Relaxed crystal structures

Sc4GeS3 (I4/mmm), relaxed in r2SCAN:
{"group": "I4/mmm", "cell": {"a": 5.289, "c": 10.602}, "sites": [["Sc", "4c", 0, 0.5, 0], ["Sc", "4e", 0, 0, 0.2484], ["Ge", "2a", 0, 0, 0], ["S", "2b", 0, 0, 0.5], ["S", "4d", 0, 0.5, 0.25]]}

Sc6AsS3 (P21/m), relaxed in r2SCAN:
{"group": "P2_1/m", "cell": {"a": 10.688, "b": 3.663, "c": 10.993, "beta": 113.94}, "sites": [["Sc", "2e", 0.0351, 0.25, 0.4002], ["Sc", "2e", 0.2546, 0.25, 0.7633], ["Sc", "2e", 0.4102, 0.25, 0.5715], ["Sc", "2e", 0.4394, 0.25, 0.1215], ["Sc", "2e", 0.773, 0.25, 0.717], ["Sc", "2e", 0.8985, 0.25, 0.0571], ["As", "2e", 0.7863, 0.25, 0.4393], ["S", "2e", 0.0266, 0.25, 0.7739], ["S", "2e", 0.4086, 0.25, 0.3397], ["S", "2e", 0.6548, 0.25, 0.0581]]}

Sc6AsS3 (C2/m), relaxed in r2SCAN:
{"group": "C2/m", "cell": {"a": 6.279, "b": 10.854, "c": 6.375, "beta": 109.41}, "sites": [["Sc", "4i", 0.2548, 0, 0.7491], ["Sc", "8j", 0.2529, 0.1686, 0.2555], ["As", "2a", 0, 0, 0], ["S", "2d", 0, 0.5, 0.5], ["S", "4h", 0, 0.1641, 0.5]]}

Sc2SbS (Pnma), relaxed in r2SCAN:
{"group": "Pnma", "cell": {"a": 6.696, "b": 3.995, "c": 13.206}, "sites": [["Sc", "4c", 0.1611, 0.25, 0.2432], ["Sc", "4c", 0.2381, 0.25, 0.5052], ["Sb", "4c", 0.0932, 0.25, 0.8586], ["S", "4c", 0.4185, 0.25, 0.1033]]}

Sc2SbS (P63/mmc), relaxed in r2SCAN:
{"group": "P6_3/mmc", "cell": {"a": 3.868, "c": 13.145}, "sites": [["Sc", "4f", "1/3", "2/3", 0.1093], ["Sb", "2d", "1/3", "2/3", 0.75], ["S", "2a", 0, 0, 0]]}

Sc2InS (R-3m), relaxed in r2SCAN:
{"group": "R-3m", "cell": {"a": 3.573, "c": 22.65}, "sites": [["Sc", "6c", 0, 0, 0.2326], ["In", "3a", 0, 0, 0], ["S", "3b", 0, 0, 0.5]]}

YSc2S4 (Cmmm), relaxed in r2SCAN:
{"group": "Cmmm", "cell": {"a": 7.426, "b": 10.413, "c": 3.794}, "sites": [["Y", "2a", 0, 0, 0], ["Sc", "4f", 0.25, 0.25, 0.5], ["S", "4i", 0, 0.2588, 0], ["S", "4h", 0.2557, 0, 0.5]]}

Sc2InS (P63/mmc), relaxed in r2SCAN:
{"group": "P6_3/mmc", "cell": {"a": 3.579, "c": 15.108}, "sites": [["Sc", "4f", "1/3", "2/3", 0.0977], ["In", "2d", "1/3", "2/3", 0.75], ["S", "2a", 0, 0, 0]]}
